Relaxed structures: Fm-3m HoTe(100) on Fm-3m Al(100)

2 cells of HoTe(100) on 5 of Al(100), with [010] along [01-3]; the film is strained by +3.3% and +3.3% in the plane and −0.7% along its normal. The learned potential PET-MAD placed the film on the substrate, for up to three pairs of terminations. DFT then relaxed up to 6 Å on each side of the interface, with the rest of the substrate held and the rest of the film rigid, and the same atoms of each slab alone.

The interface (30 Al, 8 Ho and 8 Te atoms), relaxed in r2SCAN+rVV10:
46
Lattice="2.8127 5.6254 0 -5.6254 2.8127 0 0 0 35.84" pbc="T T F"
Al -1.409 1.403 6.595
Al -4.221 4.216 6.595
Al -1.409 4.216 6.595
Al 1.404 4.216 6.595
Al -1.409 7.028 6.595
Al -2.815 2.811 8.624
Al -0.002 2.811 8.624
Al -2.815 5.624 8.624
Al -0.003 5.624 8.624
Al 2.81 5.624 8.624
Al -1.407 1.406 10.638
Al -4.219 4.219 10.638
Al -1.407 4.219 10.638
Al 1.406 4.219 10.638
Al -1.407 7.031 10.638
Al -2.81 2.822 12.628
Al -0.002 2.804 12.627
Al -2.806 5.636 12.618
Al 0 5.626 12.616
Al 2.806 5.616 12.617
Al -1.415 1.421 14.61
Al -4.218 4.221 14.579
Al -1.396 4.208 14.61
Al 1.382 4.242 14.626
Al -1.38 7.014 14.626
Al -5.583 2.81 16.516
Al -2.854 5.634 16.513
Al -2.756 2.845 16.672
Al -0.05 2.787 16.667
Al -0.001 5.631 16.688
Ho -0.956 0.897 19.151
Ho -1.869 4.761 19.159
Te -3.697 2.178 19.9
Te 0.873 3.482 19.9
Te -0.708 0.722 22.855
Ho -3.498 2.127 22.857
Ho 0.677 3.538 22.857
Te -2.113 4.942 22.854
Te -3.52 2.127 25.81
Te 0.699 3.534 25.81
Ho -0.706 0.718 26.117
Ho -2.112 4.937 26.117
Ho -3.521 2.122 28.716
Ho 0.698 3.528 28.716
Te -0.709 0.716 29.232
Te -2.115 4.935 29.232

The strained slab of Fm-3m HoTe(100) alone (8 Ho and 8 Te atoms), relaxed in r2SCAN+rVV10:
16
Lattice="2.8127 5.6254 0 -5.6254 2.8127 0 0 0 23.04" pbc="T T F"
Te -3.487 1.985 6.738
Te 0.628 3.695 6.737
Ho -0.466 0.816 7.327
Ho -2.394 4.864 7.328
Ho -3.638 2.443 9.794
Ho 0.788 3.239 9.793
Te -0.958 0.654 10.208
Te -1.892 5.027 10.208
Te -3.533 2.137 12.938
Te 0.686 3.544 12.938
Ho -0.718 0.728 13.245
Ho -2.124 4.947 13.245
Ho -3.533 2.132 15.844
Ho 0.686 3.538 15.844
Te -0.721 0.726 16.359
Te -2.127 4.945 16.359
